Relaxed surfaces of HfSi2Ni4Be2 (P4/mmm)

Miller indices refer to the conventional cell with roughly a = 3.7 Å, c = 7.4 Å. A slab's termination, or an adsorbate's site, needn't be the most stable one. Unless it was free, the lattice is the bulk crystal's, which may come from another functional.

A (001) slab (8 Be, 4 Hf, 16 Ni and 8 Si atoms), relaxed in r2SCAN:
36
Lattice="3.6702 0 0 0 7.3403 0 0 0 30.0459" pbc="T T F"
Hf 0 0 7.976
Si 1.835 1.917 8.506
Si 1.835 5.424 8.506
Ni 0 1.834 9.922
Ni 1.835 3.67 9.95
Ni 0 5.506 9.922
Ni 1.835 0 9.975
Be 0 0 11.274
Be 1.835 1.82 11.254
Be 0 3.67 11.27
Be 1.835 5.52 11.254
Ni 1.835 0 12.597
Ni 0 1.845 12.575
Ni 1.835 3.67 12.57
Ni 0 5.495 12.575
Si 1.835 1.843 13.876
Si 1.835 5.498 13.876
Hf 0 0 15.001
Hf 0 3.67 15.045
Si 1.835 1.827 16.17
Si 1.835 5.513 16.17
Ni 1.835 3.67 17.449
Ni 1.835 0 17.476
Ni 0 1.825 17.47
Ni 0 5.516 17.47
Be 0 0 18.776
Be 1.835 1.85 18.792
Be 0 3.67 18.772
Be 1.835 5.491 18.792
Ni 1.835 0 20.096
Ni 0 1.836 20.124
Ni 1.835 3.67 20.071
Ni 0 5.505 20.124
Si 1.835 1.754 21.539
Si 1.835 5.587 21.539
Hf 0 3.67 22.07

A (001) slab (4 Be, 2 Hf, 8 Ni and 4 Si atoms), relaxed in r2SCAN with the first 5 atoms held:
18
Lattice="3.6702 0 0 0 3.6702 0 0 0 28.9045" pbc="T T F"
Ni 1.835 0 12.58
Ni 0 1.835 12.58
Si 1.835 1.835 13.882
Hf 0 0 15.023
Si 1.835 1.835 16.164
Hf 0 0 7.974
Si 1.835 1.835 8.416
Ni 1.835 0 9.963
Ni 0 1.835 9.963
Be 1.835 1.835 11.243
Be 0 0 11.291
Ni 1.835 0 17.459
Ni 0 1.835 17.459
Be 0 0 18.794
Be 1.835 1.835 18.75
Ni 1.835 0 20.11
Ni 0 1.835 20.11
Si 1.835 1.835 21.389

A (102) slab (16 Be, 8 Hf, 32 Ni and 16 Si atoms), relaxed in r2SCAN:
72
Lattice="3.6702 0 0 0 21.0214 0 0 0 25.5076" pbc="T T F"
Be 1.835 1.396 7.749
Ni 1.835 20.202 8.035
Ni 1.835 9.712 8.088
Si 1.835 7.464 8.213
Si 1.835 17.92 8.185
Ni 0 2.349 8.64
Ni 0 12.82 8.676
Be 0 0.144 8.769
Be 0 10.606 8.933
Si 1.835 3.463 9.018
Hf 0 5.547 9.008
Si 1.835 13.913 9.047
Hf 0 16.034 8.982
Ni 0 8.369 9.215
Ni 0 18.882 9.16
Ni 1.835 1.11 9.785
Ni 1.835 11.616 9.751
Be 1.835 19.875 10.133
Be 1.835 9.365 10.165
Ni 1.835 7.137 10.543
Ni 1.835 17.651 10.508
Si 1.835 4.883 10.93
Si 1.835 15.393 10.892
Ni 0 20.829 11.044
Ni 0 10.29 11.113
Hf 0 2.812 11.396
Be 0 8.075 11.432
Hf 0 13.334 11.391
Be 0 18.6 11.391
Ni 0 16.352 11.824
Ni 0 5.85 11.864
Si 1.835 11.241 11.948
Si 1.835 0.715 11.973
Ni 1.835 9.026 12.393
Ni 1.835 19.528 12.352
Be 1.835 17.301 12.735
Be 1.835 6.8 12.772
Ni 1.835 15.075 13.114
Ni 1.835 4.574 13.156
Si 1.835 2.365 13.534
Si 1.835 12.86 13.56
Ni 0 18.252 13.644
Ni 0 7.749 13.683
Hf 0 0.267 14.111
Be 0 5.501 14.116
Hf 0 10.767 14.117
Be 0 16.026 14.076
Ni 0 13.811 14.395
Ni 0 3.272 14.463
Si 1.835 8.708 14.615
Si 1.835 19.218 14.578
Ni 1.835 6.45 15
Ni 1.835 16.964 14.965
Be 1.835 14.736 15.342
Be 1.835 4.227 15.375
Ni 1.835 1.969 15.722
Ni 1.835 12.485 15.756
Ni 0 5.219 16.348
Ni 0 15.732 16.293
Hf 0 8.067 16.526
Si 1.835 10.188 16.46
Hf 0 18.554 16.5
Si 1.835 20.638 16.49
Be 0 13.495 16.575
Be 0 2.936 16.738
Ni 0 11.281 16.832
Ni 0 0.731 16.868
Si 1.835 6.181 17.323
Si 1.835 16.637 17.294
Ni 1.835 14.39 17.419
Ni 1.835 3.899 17.472
Be 1.835 1.684 17.759

A (112) slab (10 Be, 5 Hf, 20 Ni and 10 Si atoms), relaxed in r2SCAN:
45
Lattice="5.1904 0 0 0 9.1398 0 0 0 24.8409" pbc="T T F"
Si 0 3.84 7.37
Ni 1.24 2.093 7.971
Ni 3.95 2.093 7.971
Be 0 0.197 8.144
Be 2.595 0.265 8.108
Hf 2.595 4.774 8.318
Ni 1.361 7.566 8.512
Ni 3.83 7.566 8.512
Si 0 5.792 8.579
Si 2.595 2.347 9.666
Ni 1.294 0.53 9.962
Ni 3.896 0.53 9.962
Be 0 7.831 10.234
Hf 0 3.306 10.322
Be 2.595 7.817 10.289
Ni 1.272 5.988 10.564
Ni 3.919 5.988 10.564
Si 2.595 4.217 10.988
Si 0 0.835 11.771
Ni 1.289 8.15 12.064
Ni 3.902 8.15 12.064
Hf 2.595 1.771 12.42
Be 0 6.341 12.42
Be 2.595 6.341 12.42
Ni 1.289 4.531 12.777
Ni 3.902 4.531 12.777
Si 0 2.707 13.07
Si 2.595 8.465 13.853
Ni 1.272 6.693 14.277
Ni 3.919 6.693 14.277
Hf 0 0.235 14.519
Be 0 4.85 14.607
Be 2.595 4.864 14.552
Ni 1.294 3.012 14.879
Ni 3.896 3.012 14.879
Si 2.595 1.194 15.175
Ni 1.361 5.115 16.329
Ni 3.83 5.115 16.329
Si 0 6.889 16.262
Hf 2.595 7.907 16.523
Be 0 3.345 16.697
Be 2.595 3.276 16.733
Ni 1.24 1.448 16.87
Ni 3.95 1.448 16.87
Si 0 8.842 17.471

A (113) slab (24 Be, 12 Hf, 48 Ni and 24 Si atoms), relaxed in r2SCAN:
108
Lattice="10.3808 0 0 2.5952 10.8264 0 0 0 25.82" pbc="T T F"
Hf 10.377 0.324 7.909
Si 2.632 0.815 8.209
Si 7.746 0.826 8.204
Si 2.594 8.344 8.218
Si 7.792 8.228 8.301
Ni 1.289 2.673 8.411
Ni 9.099 2.677 8.404
Be 2.607 4.521 8.427
Be 7.773 4.509 8.422
Be 10.399 4.541 8.41
Be 5.172 4.599 8.426
Ni 3.901 2.705 8.46
Ni 6.471 2.708 8.454
Ni 6.55 6.404 8.601
Ni 9.026 6.391 8.591
Ni 11.753 6.447 8.591
Ni 3.814 6.455 8.6
Hf 5.182 9.037 9.345
Hf 10.391 9.042 9.342
Si 7.79 9.795 9.979
Ni 1.308 0.754 10.206
Ni 3.868 0.76 10.16
Ni 6.518 0.763 10.164
Ni 9.066 0.757 10.206
Be 2.582 2.613 10.196
Be 5.192 2.598 10.225
Be 7.798 2.615 10.182
Be 10.38 2.604 10.176
Si 2.591 9.712 10.158
Ni 1.305 4.478 10.261
Ni 3.891 4.478 10.273
Ni 6.485 4.475 10.274
Ni 9.081 4.474 10.263
Si 5.188 6.32 10.295
Si 10.384 6.318 10.289
Hf 2.597 7.101 11.103
Hf 7.785 7.114 11.134
Si 5.196 7.9 11.936
Si 10.374 7.898 11.935
Ni 6.515 9.723 11.92
Ni 9.065 9.723 11.921
Be 2.621 0.749 12.01
Be 7.76 0.743 12.035
Be 5.21 0.76 12.003
Be 10.361 0.75 12.028
Ni 1.292 2.594 12.045
Ni 9.077 2.591 12.049
Ni 3.893 9.727 11.985
Ni 11.667 9.728 11.986
Ni 3.895 2.602 12.053
Ni 6.497 2.598 12.056
Si 2.592 4.429 12.096
Si 7.788 4.434 12.094
Hf 5.185 5.24 12.921
Hf 10.386 5.215 12.899
Si 2.598 6.026 13.724
Si 7.783 6.021 13.726
Ni 1.297 0.728 13.835
Ni 3.904 0.727 13.834
Ni 3.899 7.861 13.775
Ni 6.494 7.864 13.771
Ni 9.074 7.857 13.764
Ni 11.676 7.853 13.767
Be 2.57 9.706 13.81
Be 5.211 9.705 13.792
Be 7.811 9.712 13.785
Be 10.361 9.695 13.817
Ni 6.506 0.732 13.899
Ni 9.057 0.732 13.9
Si 5.197 2.557 13.885
Si 10.375 2.555 13.884
Hf 7.786 3.341 14.686
Hf 2.594 3.354 14.717
Si 5.188 4.137 15.531
Si 10.383 4.135 15.525
Ni 9.086 5.98 15.546
Ni 11.68 5.977 15.547
Ni 3.886 5.977 15.559
Ni 6.491 5.981 15.557
Be 2.609 7.842 15.624
Be 7.773 7.84 15.638
Be 5.191 7.851 15.644
Be 10.379 7.857 15.595
Ni 3.882 9.701 15.614
Ni 6.505 9.698 15.614
Si 2.599 0.743 15.662
Ni 9.053 9.692 15.656
Ni 11.704 9.695 15.66
Si 7.781 0.66 15.841
Hf 5.181 1.413 16.478
Hf 10.389 1.418 16.475
Ni 1.377 4 17.22
Ni 3.818 4.008 17.229
Ni 6.545 4.064 17.229
Ni 9.021 4.051 17.219
Be 2.583 5.934 17.393
Be 5.173 5.914 17.41
Be 7.799 5.946 17.398
Be 10.399 5.856 17.394
Ni 9.1 7.747 17.366
Ni 11.67 7.75 17.36
Ni 3.901 7.782 17.409
Ni 6.472 7.778 17.416
Si 7.779 2.227 17.519
Si 2.597 2.111 17.602
Si 2.559 9.64 17.611
Si 7.825 9.629 17.616
Hf 5.194 10.131 17.911

A (101) slab (8 Be, 4 Hf, 16 Ni and 8 Si atoms), relaxed in r2SCAN with the first 14 atoms held:
36
Lattice="3.6702 0 0 0 8.3705 0 0 0 28.2718" pbc="T T F"
Be 1.835 0.967 11.947
Hf 0 5.152 11.947
Ni 0 2.152 12.525
Ni 1.835 7.348 13.019
Si 1.835 3.321 13.096
Be 0 0.162 13.597
Si 1.835 5.373 14.097
Ni 1.835 1.347 14.175
Ni 0 6.543 14.668
Hf 0 3.543 15.246
Be 1.835 7.728 15.246
Ni 0 0.542 15.824
Ni 1.835 5.739 16.317
Si 1.835 1.712 16.395
Si 1.835 0.257 7.538
Ni 0 1.314 8.235
Be 1.835 2.562 8.623
Hf 0 6.975 8.773
Ni 0 3.722 9.306
Si 1.835 4.933 9.475
Ni 1.835 0.589 9.813
Be 0 1.781 10.342
Si 1.835 6.925 10.807
Ni 1.835 3.014 10.883
Ni 0 8.128 11.401
Be 0 6.935 16.92
Si 1.835 3.755 17.433
Ni 1.835 8.122 17.488
Ni 0 4.929 17.921
Hf 0 1.908 18.47
Be 1.835 6.115 18.538
Ni 0 7.457 19.105
Ni 1.835 4.166 19.599
Si 1.835 0.267 19.782
Be 0 5.39 20.078
Ni 1.835 6.527 20.575

A (111) slab (20 Be, 10 Hf, 40 Ni and 20 Si atoms), relaxed in r2SCAN:
90
Lattice="5.1904 0 0 0 15.916 0 0 0 27.2666" pbc="T T F"
Be 0 3.453 7.712
Be 2.595 3.55 7.657
Si 2.595 6.106 8.196
Si 0 13.946 8.207
Ni 1.356 1.939 8.366
Ni 3.835 1.939 8.366
Ni 1.209 9.965 8.447
Ni 3.982 9.965 8.447
Hf 2.595 15.114 8.849
Si 0 0.23 8.856
Hf 0 7.232 8.899
Si 2.595 8.297 8.872
Ni 1.301 4.497 9.099
Ni 3.89 4.497 9.099
Ni 1.261 12.373 9.153
Ni 3.929 12.373 9.153
Be 0 2.779 9.93
Be 2.595 2.778 9.965
Be 2.595 10.73 9.966
Be 0 10.728 10.062
Ni 1.276 1.017 10.694
Ni 3.914 1.017 10.694
Ni 1.326 8.981 10.744
Ni 3.865 8.981 10.744
Si 0 5.218 10.797
Si 2.595 13.129 10.755
Hf 2.595 6.306 11.161
Hf 0 14.221 11.163
Ni 1.295 3.557 11.595
Ni 3.896 3.557 11.595
Si 0 7.37 11.598
Si 2.595 15.3 11.55
Ni 1.316 11.51 11.657
Ni 3.874 11.51 11.657
Be 2.595 1.863 12.339
Be 0 1.875 12.363
Be 0 9.823 12.386
Be 2.595 9.828 12.42
Ni 1.289 0.208 13.171
Ni 3.901 0.208 13.171
Ni 1.304 8.169 13.229
Ni 3.886 8.169 13.229
Si 2.595 4.339 13.254
Si 0 12.289 13.285
Hf 0 5.419 13.633
Hf 2.595 13.377 13.633
Ni 1.304 2.669 14.038
Ni 3.886 2.669 14.038
Si 2.595 6.499 14.012
Si 0 14.465 13.982
Ni 1.289 10.63 14.095
Ni 3.901 10.63 14.095
Be 2.595 1.01 14.847
Be 0 1.015 14.881
Be 0 8.963 14.904
Be 2.595 8.975 14.928
Ni 1.316 15.244 15.61
Ni 3.874 15.244 15.61
Si 0 3.468 15.669
Ni 1.295 7.281 15.672
Ni 3.896 7.281 15.672
Si 2.595 11.454 15.716
Hf 2.595 4.532 16.106
Hf 0 12.533 16.104
Ni 1.326 1.857 16.523
Ni 3.865 1.857 16.523
Si 0 5.62 16.47
Si 2.595 13.625 16.511
Ni 1.276 9.821 16.573
Ni 3.914 9.821 16.573
Be 0 0.11 17.204
Be 2.595 0.108 17.301
Be 0 8.059 17.337
Be 2.595 8.06 17.302
Ni 1.261 14.381 18.114
Ni 3.929 14.381 18.114
Ni 1.301 6.342 18.168
Ni 3.89 6.342 18.168
Si 2.595 2.541 18.395
Hf 0 3.606 18.368
Si 0 10.608 18.41
Hf 2.595 11.64 18.417
Ni 1.209 0.873 18.82
Ni 3.982 0.873 18.82
Ni 1.356 8.899 18.901
Ni 3.835 8.899 18.901
Si 2.595 4.732 19.071
Si 0 12.808 19.06
Be 2.595 7.288 19.61
Be 0 7.385 19.555

A (103) slab (20 Be, 10 Hf, 40 Ni and 20 Si atoms), relaxed in r2SCAN:
90
Lattice="7.3403 0 0 0 13.3351 0 0 0 25.4591" pbc="T T F"
Be 0 2.202 7.841
Ni 0 13.268 7.826
Ni 0 4.403 8.037
Si 2.01 5.258 8.448
Si 5.33 5.258 8.448
Si 1.827 9.424 8.366
Si 5.514 9.424 8.366
Be 1.899 0.695 8.613
Be 5.441 0.695 8.613
Ni 1.772 11.697 8.623
Ni 5.568 11.697 8.623
Ni 1.87 2.976 8.765
Ni 5.471 2.976 8.765
Hf 0 7.358 8.805
Hf 3.67 7.441 8.805
Ni 0 10.09 9.545
Ni 3.67 10.18 9.502
Be 3.67 12.494 9.477
Ni 3.67 1.388 9.746
Be 0 12.36 9.725
Ni 0 1.327 9.78
Si 1.843 6.37 10.547
Si 5.497 6.37 10.547
Hf 0 4.247 10.598
Ni 1.842 8.662 10.601
Ni 5.499 8.662 10.601
Be 1.816 10.896 10.647
Be 5.525 10.896 10.647
Hf 3.67 4.249 10.662
Ni 1.866 13.167 10.712
Ni 5.475 13.167 10.712
Si 1.844 2.09 10.778
Si 5.496 2.09 10.778
Be 3.67 9.421 11.644
Ni 0 7.137 11.655
Ni 3.67 7.146 11.661
Be 0 9.406 11.666
Ni 3.67 11.661 11.689
Ni 0 11.659 11.777
Si 1.813 3.387 12.648
Si 5.527 3.387 12.648
Hf 0 1.197 12.707
Ni 1.829 5.628 12.673
Ni 5.511 5.628 12.673
Be 1.835 7.881 12.73
Be 5.505 7.881 12.73
Hf 3.67 1.23 12.752
Ni 1.841 10.135 12.786
Ni 5.499 10.135 12.786
Si 1.857 12.376 12.811
Si 5.483 12.376 12.811
Ni 3.67 4.103 13.682
Ni 0 4.101 13.77
Be 0 6.342 13.815
Be 3.67 6.357 13.793
Ni 0 8.616 13.798
Ni 3.67 8.625 13.804
Si 1.826 0.337 14.681
Si 5.515 0.337 14.681
Ni 1.804 2.596 14.747
Ni 5.536 2.596 14.747
Be 1.855 4.866 14.812
Be 5.486 4.866 14.812
Hf 0 11.513 14.798
Ni 1.828 7.101 14.858
Ni 5.512 7.101 14.858
Si 1.827 9.393 14.912
Si 5.513 9.393 14.912
Hf 3.67 11.515 14.861
Ni 0 1.039 15.713
Ni 3.67 1.101 15.679
Be 3.67 3.403 15.735
Ni 3.67 5.672 15.914
Be 0 3.269 15.982
Ni 0 5.583 15.957
Hf 0 8.321 16.654
Hf 3.67 8.404 16.654
Ni 1.8 12.786 16.694
Ni 5.54 12.786 16.694
Be 1.771 1.732 16.846
Be 5.569 1.732 16.846
Ni 1.898 4.065 16.836
Ni 5.442 4.065 16.836
Si 1.66 10.505 17.011
Si 5.681 10.505 17.011
Si 1.844 6.339 17.093
Si 5.497 6.339 17.093
Ni 3.67 11.359 17.422
Be 3.67 0.225 17.618
Ni 3.67 2.494 17.633
